Relaxed structures from a DFT study of Ta on Si's site in Si3N4 (P63/m)

They can include metastable forms and reference structures, such as a clean host or a free molecule. Learned potentials proposed many of the starting structures, and made any amorphous part.

A periodic cell (N96Si71Ta, charge -1), relaxed in DD-r2SCAN (24.8% exact exchange):
168
Lattice="0 -13.1054 0 11.3496 -6.5527 0 -3.7832 6.5527 11.5686" pbc="T T T"
Si 3.613 -3.884 0.574
N 8.575 -15.28 0.724
Si 5.368 -14.604 0.721
Si 9.972 -14.261 0.732
N 5.184 -12.888 0.733
N 8.927 -11.152 0.736
N 1.368 -11.126 0.706
Si -0.217 -10.451 0.718
Si 7.363 -10.435 0.747
N -0.015 -8.752 0.729
N 4.798 -8.709 0.721
N 7.581 -8.732 0.731
Si 1.563 -8.056 0.728
Si 9.165 -8.059 0.727
Si 6.201 -7.7 0.72
N 1.34 -6.368 0.738
N 8.96 -6.348 0.715
N 5.185 -4.577 0.684
N 1.009 -2.163 0.722
N 3.786 -2.168 0.682
Si 2.399 -1.144 0.715
N 2.713 -4.442 1.836
N 2.318 -13.274 2.143
N 10.328 -17.523 2.155
Si 7.762 -15.771 2.168
N 6.196 -15.048 2.168
N 9.919 -13.325 2.179
Si 5.17 -11.931 2.171
Si 2.195 -11.56 2.152
Si 9.746 -11.609 2.183
N 3.787 -10.913 2.167
N 6.548 -10.904 2.18
Si 3.99 -9.204 2.167
N 2.399 -8.554 2.162
N 10.007 -8.489 2.181
N 6.17 -6.761 2.159
Si 8.915 -5.406 2.163
Si 5.953 -5.043 2.177
N -0.046 -4.376 2.171
N 7.548 -4.369 2.163
Si 0.215 -2.693 2.166
Si 1.373 -5.368 2.258
N 8.566 -15.287 3.616
Si 5.386 -14.562 3.616
Si 9.964 -14.273 3.618
N 5.255 -12.844 3.619
N 8.906 -11.157 3.624
N 1.368 -11.131 3.607
Si -0.231 -10.476 3.603
Si 7.351 -10.428 3.629
N -0.034 -8.781 3.612
N 4.792 -8.703 3.616
N 7.57 -8.725 3.622
Si 1.559 -8.136 3.616
Si 9.153 -8.056 3.617
Si 6.19 -7.687 3.618
N 1.366 -6.454 3.618
N 8.944 -6.345 3.612
N 5.123 -4.665 3.619
Ta 3.21 -3.864 3.618
N 1.113 -2.264 3.617
N 3.78 -1.965 3.612
Si 2.385 -1.054 3.612
Si 1.37 -5.368 4.98
N -1.021 2.133 5.048
Si 5.172 -11.931 5.066
Si 2.197 -11.561 5.061
N 3.788 -10.914 5.058
N 6.548 -10.903 5.08
Si 3.991 -9.204 5.065
N 2.4 -8.552 5.069
N -1.431 -6.771 5.057
N 6.17 -6.761 5.078
Si 8.915 -5.407 5.062
Si -1.606 -5.056 5.064
Si 5.954 -5.042 5.06
N -0.048 -4.375 5.071
N 7.548 -4.369 5.069
Si 0.213 -2.693 5.068
Si 7.763 -2.666 5.064
N -1.344 -1.937 5.054
N 6.196 -1.944 5.063
N 2.319 -0.17 5.081
N 2.713 -4.444 5.399
N 8.577 -15.279 6.507
N 5.191 -12.889 6.504
N 8.922 -11.153 6.513
N 1.372 -11.125 6.505
Si -0.214 -10.452 6.479
Si 7.36 -10.433 6.52
N -0.014 -8.752 6.492
N 4.799 -8.71 6.511
N 7.578 -8.732 6.517
Si 1.564 -8.054 6.503
Si 9.162 -8.059 6.507
Si -1.376 -7.707 6.503
Si 6.2 -7.699 6.518
N 1.336 -6.366 6.5
N 8.956 -6.35 6.509
N 1.007 -2.163 6.512
N 3.787 -2.17 6.544
Si 5.369 -1.501 6.511
Si 2.399 -1.147 6.509
N 5.186 -4.578 6.553
Si 3.613 -3.886 6.66
N 3.789 -10.917 7.942
N -1.414 -6.761 7.949
Si 1.379 -5.416 7.933
Si -1.577 -5.043 7.948
Si 2.208 1.515 7.939
N -1.007 2.148 7.913
Si 5.16 -11.951 7.952
N 6.552 -10.933 7.96
Si 3.988 -9.205 7.952
N 2.413 -8.507 7.95
N 6.173 -6.76 7.969
Si 6.006 -5.043 7.983
N 0.004 -4.369 7.956
N 7.583 -4.368 7.976
Si 0.211 -2.665 7.957
Si 7.78 -2.662 7.956
N -1.366 -1.96 7.956
N 6.204 -1.955 7.956
N 2.383 -0.203 7.953
Si -2.404 1.141 7.96
N 2.78 -4.4 8.062
Si -0.196 2.656 9.334
Si 7.362 -10.445 9.401
N 0.004 -8.739 9.372
N 4.796 -8.716 9.399
N 7.566 -8.74 9.407
Si 1.584 -8.057 9.394
Si -1.372 -7.703 9.393
Si 6.193 -7.704 9.411
N 1.391 -6.346 9.407
N -2.411 -4.59 9.392
N 5.172 -4.586 9.431
N 1.012 -2.159 9.403
N 3.791 -2.187 9.421
Si -2.201 -1.51 9.404
Si 5.372 -1.513 9.403
Si 2.413 -1.153 9.398
N -2.387 0.199 9.403
N 5.188 0.203 9.393
N 1.387 1.968 9.379
N -2.767 4.389 9.4
Si 3.588 -3.898 9.467
N -1.001 2.152 10.74
Si 5.162 -11.959 10.838
N 6.558 -10.952 10.839
N 3.798 -10.92 10.824
Si 3.992 -9.211 10.844
N 2.418 -8.504 10.843
N -1.407 -6.753 10.836
Si 1.372 -5.399 10.848
Si -1.582 -5.035 10.837
N 0 -4.362 10.846
Si 0.204 -2.653 10.848
Si 7.783 -2.669 10.846
N -1.374 -1.961 10.849
N 6.207 -1.958 10.848
N 2.393 -0.207 10.838
Si 2.221 1.51 10.825
N 6.155 -6.763 10.857
Si 5.999 -5.045 10.871
N 2.767 -4.385 10.889
N 7.578 -4.371 10.86
Si -2.398 1.134 10.873

A periodic cell (N96Si71Ta, charge +1), relaxed in r2SCAN:
168
Lattice="0 -13.173 0 11.4081 -6.5865 0 -3.8027 6.5865 11.6245" pbc="T T T"
Si 6.222 -7.738 0.621
N 8.625 -15.338 0.734
Si 5.389 -14.692 0.727
Si 10.036 -14.335 0.74
N 5.213 -12.968 0.728
N 1.374 -11.207 0.726
N 8.985 -11.198 0.748
Si -0.212 -10.513 0.727
Si 7.399 -10.501 0.734
N -0.001 -8.797 0.73
N 4.819 -8.757 0.711
N 7.602 -8.774 0.733
Si 1.585 -8.11 0.717
Si 9.204 -8.098 0.721
N 1.411 -6.387 0.722
N 9.001 -6.377 0.724
N 5.17 -4.552 0.686
Si 3.571 -3.89 0.71
N 1.029 -2.184 0.717
N 3.794 -2.181 0.728
Si 2.416 -1.147 0.72
N 6.208 -6.68 1.985
Si 3.981 -9.283 2.141
Si 6.014 -4.959 2.125
N 10.389 -17.612 2.187
Si 7.825 -15.812 2.188
N 6.225 -15.146 2.184
N 2.39 -13.383 2.178
N 10.029 -13.391 2.186
Si 5.183 -12.027 2.178
Si 2.206 -11.664 2.175
Si 9.84 -11.675 2.181
N 3.802 -10.989 2.169
N 6.592 -11.01 2.187
N 2.42 -8.56 2.172
N 10.071 -8.536 2.166
Si 1.392 -5.443 2.178
Si 8.969 -5.425 2.169
N 0.013 -4.399 2.179
N 2.793 -4.419 2.174
N 7.616 -4.354 2.184
Si 0.236 -2.688 2.169
N 8.627 -15.32 3.64
Si 5.391 -14.692 3.636
Si 10.045 -14.327 3.644
N 5.21 -12.969 3.635
N 9.008 -11.28 3.641
N 1.38 -11.202 3.626
Si 7.436 -10.605 3.638
Si -0.207 -10.509 3.63
N 7.733 -8.901 3.633
N 0.004 -8.796 3.636
N 4.758 -8.79 3.634
Si 1.591 -8.116 3.634
Si 9.277 -8.122 3.631
Ta 6.294 -7.643 3.633
N 1.424 -6.391 3.634
N 8.887 -6.411 3.632
N 5.185 -4.644 3.634
Si 3.588 -3.921 3.633
N 1.032 -2.193 3.628
N 3.808 -2.206 3.631
Si 2.426 -1.163 3.624
Si 5.184 -12.027 5.092
Si 2.206 -11.663 5.077
N 3.802 -10.989 5.095
N 6.593 -11.01 5.088
Si 3.981 -9.282 5.127
N 2.421 -8.56 5.096
N -1.379 -6.805 5.103
Si 1.392 -5.443 5.091
Si 8.969 -5.425 5.094
Si -1.568 -5.09 5.101
Si 6.014 -4.958 5.144
N 0.013 -4.4 5.088
N 2.793 -4.419 5.092
N 7.616 -4.353 5.088
Si 0.235 -2.689 5.086
Si 7.826 -2.638 5.091
N -1.338 -1.95 5.095
N 6.225 -1.973 5.089
N 2.389 -0.209 5.069
N -1.019 2.149 5.073
N 6.209 -6.68 5.282
N 8.624 -15.336 6.547
N 5.212 -12.968 6.542
N 1.373 -11.204 6.524
N 8.986 -11.201 6.536
Si -0.214 -10.51 6.532
Si 7.4 -10.503 6.542
N -0.001 -8.796 6.544
N 7.602 -8.775 6.534
Si 9.203 -8.099 6.541
N 1.412 -6.386 6.546
N 9 -6.378 6.539
N 1.029 -2.187 6.537
N 3.794 -2.181 6.534
Si 5.389 -1.519 6.545
Si 2.415 -1.148 6.522
N 4.82 -8.758 6.557
Si 1.585 -8.11 6.552
Si -1.372 -7.747 6.554
Si 6.223 -7.738 6.646
N 5.17 -4.552 6.584
Si 3.571 -3.89 6.556
Si 5.183 -12.016 7.993
N 3.801 -10.976 7.993
N 6.586 -10.993 7.991
Si 4.007 -9.261 8.015
N 2.425 -8.558 8.001
N -1.405 -6.79 7.997
Si 1.377 -5.433 7.998
Si -1.593 -5.068 7.995
Si 6.006 -5.049 8.026
N -0.004 -4.393 7.989
N 2.775 -4.406 8.003
N 7.601 -4.387 7.995
Si 0.207 -2.68 7.983
Si 7.812 -2.668 7.995
N -1.377 -1.969 7.988
N 6.228 -1.966 7.995
N 2.385 -0.196 7.963
Si -2.428 1.158 7.995
Si 2.207 1.526 7.977
N -1.025 2.173 7.984
N 6.181 -6.778 8.062
Si 7.392 -10.498 9.448
N -0.005 -8.778 9.447
N 7.6 -8.78 9.45
Si -1.385 -7.738 9.448
N -2.431 -4.612 9.444
N 1.015 -2.178 9.429
N 3.796 -2.189 9.441
Si -2.215 -1.518 9.441
Si 5.391 -1.515 9.444
Si 2.412 -1.152 9.398
N -2.398 0.205 9.443
N 5.207 0.209 9.444
N 1.369 1.985 9.421
Si -0.219 2.681 9.434
N -2.786 4.413 9.445
N 4.82 -8.765 9.464
Si 1.587 -8.104 9.452
Si 6.218 -7.741 9.492
N 1.409 -6.379 9.451
N 5.17 -4.604 9.472
Si 3.585 -3.905 9.455
N 2.377 -0.191 10.829
Si 5.178 -12.015 10.893
N 3.797 -10.975 10.903
N 6.583 -11.001 10.899
Si 4.007 -9.258 10.911
N 2.425 -8.553 10.904
N -1.415 -6.786 10.896
N 6.199 -6.787 10.929
Si 1.38 -5.43 10.901
Si -1.594 -5.065 10.894
Si 6.012 -5.063 10.916
N -0.002 -4.39 10.896
N 2.78 -4.404 10.91
N 7.602 -4.391 10.901
Si 0.204 -2.676 10.878
Si 7.815 -2.676 10.894
N -1.379 -1.973 10.891
N 6.229 -1.966 10.897
Si -2.426 1.154 10.895
Si 2.202 1.538 10.868
N -1.028 2.179 10.887

A periodic cell (N96Si71Ta, net moment 1 μB), relaxed in r2SCAN:
168
Lattice="0 -13.173 0 11.4081 -6.5865 0 -3.8027 6.5865 11.6245" pbc="T T T"
Si 3.6 -3.915 0.601
N 8.62 -15.353 0.73
Si 5.391 -14.686 0.734
Si 10.023 -14.335 0.731
N 5.204 -12.962 0.748
N 1.375 -11.18 0.712
N 8.974 -11.208 0.737
Si -0.22 -10.507 0.72
Si 7.4 -10.487 0.747
N -0.016 -8.799 0.729
N 4.824 -8.755 0.722
N 7.622 -8.777 0.73
Si 1.575 -8.128 0.713
Si 9.213 -8.101 0.729
Si 6.234 -7.743 0.72
N 1.343 -6.422 0.691
N 9.016 -6.381 0.723
N 5.185 -4.615 0.702
N 1.016 -2.181 0.722
N 3.797 -2.194 0.71
Si 2.409 -1.151 0.72
N 2.678 -4.453 1.906
Si 1.325 -5.46 2.143
N 10.387 -17.593 2.174
Si 7.809 -15.85 2.18
N 6.232 -15.128 2.186
N 9.988 -13.386 2.186
N 2.332 -13.344 2.157
Si 5.192 -11.986 2.184
Si 9.788 -11.665 2.192
Si 2.205 -11.618 2.165
N 3.802 -10.96 2.178
N 6.582 -10.96 2.189
Si 4.014 -9.243 2.178
N 2.422 -8.555 2.173
N 10.06 -8.543 2.188
N 6.208 -6.799 2.169
Si 8.979 -5.43 2.174
Si 6.009 -5.079 2.173
N -0.038 -4.405 2.187
N 7.599 -4.39 2.17
Si 0.219 -2.702 2.171
N 8.618 -15.357 3.635
Si 5.435 -14.617 3.637
Si 10.017 -14.336 3.636
N 5.277 -12.901 3.641
N 1.379 -11.176 3.626
N 8.952 -11.215 3.641
Si -0.216 -10.496 3.621
Si 7.386 -10.481 3.646
N -0.005 -8.78 3.63
N 7.614 -8.771 3.638
N 4.819 -8.743 3.634
Si 1.592 -8.111 3.633
Si 9.204 -8.099 3.631
Si 6.229 -7.73 3.635
N 1.428 -6.38 3.635
N 9.005 -6.378 3.626
N 5.187 -4.692 3.635
Ta 3.349 -3.874 3.634
N 1.117 -2.277 3.632
N 3.817 -1.976 3.631
Si 2.395 -1.061 3.63
Si 5.193 -11.986 5.098
Si 2.207 -11.618 5.087
N 3.803 -10.961 5.087
N 6.582 -10.96 5.105
Si 4.014 -9.243 5.091
N 2.423 -8.554 5.094
N -1.42 -6.8 5.087
N 6.207 -6.799 5.102
Si 1.323 -5.46 5.128
Si 8.978 -5.431 5.077
Si -1.622 -5.078 5.089
Si 6.009 -5.079 5.098
N -0.039 -4.405 5.088
N 7.599 -4.39 5.094
Si 0.218 -2.702 5.093
Si 7.81 -2.677 5.089
N -1.349 -1.957 5.073
N 6.232 -1.955 5.088
N 2.333 -0.171 5.102
N -1.021 2.166 5.067
N 2.677 -4.454 5.362
N 8.62 -15.353 6.54
N 5.209 -12.96 6.535
N 1.379 -11.179 6.538
N 8.97 -11.209 6.545
Si -0.218 -10.508 6.515
N -0.015 -8.798 6.53
N 4.824 -8.755 6.547
N 7.619 -8.777 6.549
Si 9.211 -8.103 6.532
Si -1.385 -7.748 6.541
N 9.013 -6.384 6.526
N 1.015 -2.181 6.542
Si 5.392 -1.513 6.541
Si 2.41 -1.152 6.539
Si 7.397 -10.487 6.554
Si 1.575 -8.127 6.553
Si 6.233 -7.743 6.551
N 1.341 -6.421 6.58
N 5.185 -4.615 6.568
N 3.798 -2.195 6.554
Si 3.601 -3.916 6.667
Si 5.185 -12.018 7.993
N 3.808 -10.978 7.986
N 6.584 -10.995 7.997
Si 4.014 -9.26 7.997
N 2.426 -8.564 8.002
N -1.419 -6.797 7.992
N 6.201 -6.795 8.005
Si 1.375 -5.447 8.017
Si -1.592 -5.072 7.991
Si 6.022 -5.071 8.014
N 0 -4.396 7.996
N 7.61 -4.393 8.001
Si 0.211 -2.681 7.996
Si 7.814 -2.677 7.992
N -1.372 -1.975 7.986
N 6.229 -1.97 7.992
N 2.392 -0.205 7.989
Si -2.424 1.147 7.979
Si 2.218 1.522 7.982
N -1.02 2.159 7.955
N 2.784 -4.431 8.087
Si 7.395 -10.503 9.447
N -0.002 -8.789 9.429
Si -1.384 -7.746 9.442
N -2.427 -4.617 9.441
N 1.019 -2.175 9.445
Si -2.214 -1.528 9.437
Si 5.396 -1.523 9.448
Si 2.423 -1.159 9.442
N -2.404 0.192 9.425
N 5.21 0.201 9.441
N 1.385 1.973 9.428
Si -0.204 2.665 9.387
N -2.785 4.407 9.443
N 4.819 -8.762 9.45
N 7.603 -8.789 9.451
Si 1.589 -8.112 9.453
Si 6.223 -7.746 9.455
N 1.398 -6.391 9.472
N 5.188 -4.614 9.47
Si 3.6 -3.919 9.504
N 3.805 -2.201 9.458
N -1.018 2.154 10.806
Si 5.183 -12.023 10.893
N 3.807 -10.979 10.888
N 6.586 -11.009 10.893
Si 4.01 -9.262 10.901
N 2.424 -8.558 10.908
N -1.416 -6.791 10.893
N 6.188 -6.798 10.907
Si 1.379 -5.433 10.916
Si -1.592 -5.064 10.892
Si 6.02 -5.073 10.916
N 0.001 -4.391 10.901
N 2.78 -4.412 10.938
N 7.61 -4.397 10.905
Si 0.211 -2.674 10.897
Si 7.818 -2.682 10.894
N -1.377 -1.98 10.89
N 6.237 -1.971 10.899
N 2.402 -0.208 10.89
Si -2.425 1.138 10.878
Si 2.219 1.516 10.882

A periodic cell (N96Si71Ta, charge -1), relaxed in r2SCAN:
168
Lattice="0 -13.173 0 11.4081 -6.5865 0 -3.8027 6.5865 11.6245" pbc="T T T"
Si 3.633 -3.901 0.576
N 8.62 -15.358 0.728
Si 5.396 -14.677 0.723
Si 10.024 -14.334 0.736
N 5.212 -12.954 0.735
N 1.374 -11.185 0.709
N 8.972 -11.21 0.74
Si -0.218 -10.505 0.721
N -0.015 -8.796 0.733
N 4.822 -8.753 0.725
N 7.619 -8.777 0.734
Si 1.572 -8.093 0.734
Si 9.211 -8.101 0.73
Si 6.232 -7.74 0.723
N 1.353 -6.397 0.748
N 9.004 -6.382 0.718
N 5.212 -4.601 0.688
N 1.015 -2.173 0.726
N 3.806 -2.177 0.685
Si 2.411 -1.15 0.717
Si 7.401 -10.49 0.75
N 2.732 -4.458 1.849
N 10.381 -17.617 2.165
Si 7.802 -15.852 2.178
N 6.228 -15.126 2.178
N 9.97 -13.393 2.19
N 2.332 -13.344 2.153
Si 5.196 -11.994 2.181
Si 9.798 -11.668 2.194
Si 2.207 -11.621 2.162
N 3.806 -10.971 2.177
N 6.581 -10.962 2.191
Si 4.01 -9.252 2.177
N 2.41 -8.602 2.173
N 10.057 -8.531 2.191
N 6.2 -6.796 2.17
Si 8.96 -5.435 2.173
Si 5.985 -5.07 2.185
N -0.046 -4.396 2.181
N 7.586 -4.391 2.174
Si 0.214 -2.705 2.176
Si 1.385 -5.388 2.287
N 8.609 -15.364 3.633
Si 5.414 -14.638 3.633
Si 10.016 -14.347 3.635
N 5.28 -12.913 3.636
N 1.373 -11.192 3.624
N 8.952 -11.215 3.641
Si -0.234 -10.536 3.62
Si 7.39 -10.483 3.646
N -0.038 -8.834 3.629
N 7.608 -8.77 3.64
N 4.816 -8.748 3.633
Si 1.564 -8.189 3.633
Si 9.199 -8.097 3.634
Si 6.221 -7.728 3.636
N 1.364 -6.501 3.636
N 8.989 -6.378 3.63
N 5.149 -4.69 3.636
Ta 3.242 -3.889 3.636
N 1.113 -2.269 3.634
N 3.798 -1.982 3.629
Si 2.396 -1.062 3.629
Si 1.383 -5.389 4.985
Si 5.198 -11.994 5.09
Si 2.209 -11.622 5.086
N 3.808 -10.971 5.082
N 6.582 -10.961 5.103
Si 4.01 -9.253 5.089
N 2.412 -8.6 5.093
N -1.439 -6.806 5.081
N 6.199 -6.796 5.102
Si 8.96 -5.436 5.088
Si -1.613 -5.081 5.089
Si 5.986 -5.07 5.087
N -0.047 -4.396 5.096
N 7.587 -4.392 5.093
Si 0.212 -2.705 5.093
Si 7.803 -2.679 5.088
N 6.228 -1.955 5.087
N -1.353 -1.945 5.079
N 2.334 -0.172 5.105
N -1.027 2.14 5.074
N 2.732 -4.461 5.422
N 8.621 -15.357 6.539
N 5.219 -12.955 6.535
N 1.378 -11.184 6.536
N 8.967 -11.211 6.544
Si -0.215 -10.505 6.511
N -0.013 -8.796 6.523
N 4.823 -8.754 6.542
N 7.616 -8.777 6.549
Si 1.573 -8.091 6.532
Si 9.208 -8.101 6.54
Si -1.383 -7.746 6.534
Si 6.231 -7.739 6.55
N 1.349 -6.395 6.525
N 9 -6.383 6.542
N 1.012 -2.173 6.543
Si 5.398 -1.507 6.543
Si 2.411 -1.153 6.541
Si 7.398 -10.488 6.551
N 5.212 -4.602 6.586
N 3.807 -2.179 6.576
Si 3.634 -3.903 6.693
Si 5.187 -12.012 7.991
N 3.808 -10.973 7.98
N 6.585 -10.99 7.998
Si 4.008 -9.252 7.99
N 2.426 -8.55 7.988
N -1.421 -6.795 7.987
N 6.204 -6.794 8.008
Si 1.388 -5.444 7.967
Si -1.585 -5.069 7.986
Si 6.037 -5.069 8.023
N 0.004 -4.391 7.993
N 7.622 -4.39 8.015
Si 0.211 -2.679 7.996
Si 7.821 -2.675 7.995
N -1.373 -1.969 7.995
N 6.237 -1.965 7.995
N 2.394 -0.203 7.992
Si -2.417 1.148 8
Si 2.219 1.523 7.978
N -1.012 2.159 7.952
N 2.794 -4.421 8.1
Si 7.4 -10.499 9.446
N 0.004 -8.783 9.418
N 4.821 -8.76 9.444
Si 1.592 -8.097 9.438
Si -1.379 -7.742 9.438
N 1.4 -6.378 9.45
N -2.424 -4.614 9.437
N 1.017 -2.169 9.448
Si 5.4 -1.521 9.449
Si 2.425 -1.159 9.443
N 5.215 0.204 9.438
N 1.393 1.978 9.424
Si -0.198 2.671 9.38
N -2.781 4.412 9.446
N 7.605 -8.785 9.453
Si 6.225 -7.743 9.457
N 5.198 -4.61 9.477
Si 3.606 -3.918 9.512
N 3.81 -2.198 9.467
Si -2.212 -1.517 9.451
N -2.399 0.201 9.45
N -1.007 2.165 10.793
Si 5.189 -12.02 10.89
N 3.818 -10.976 10.876
N 6.592 -11.009 10.892
Si 4.013 -9.258 10.896
N 2.431 -8.547 10.895
N -1.415 -6.787 10.888
N 6.187 -6.797 10.909
Si 1.379 -5.427 10.899
Si -1.591 -5.061 10.889
Si 6.03 -5.071 10.924
N -0.001 -4.384 10.899
N 2.781 -4.407 10.941
N 7.617 -4.394 10.913
Si 0.204 -2.666 10.9
Si 7.824 -2.682 10.899
N -1.381 -1.97 10.903
N 6.24 -1.967 10.901
N 2.404 -0.207 10.891
Si -2.409 1.139 10.93
Si 2.232 1.517 10.876
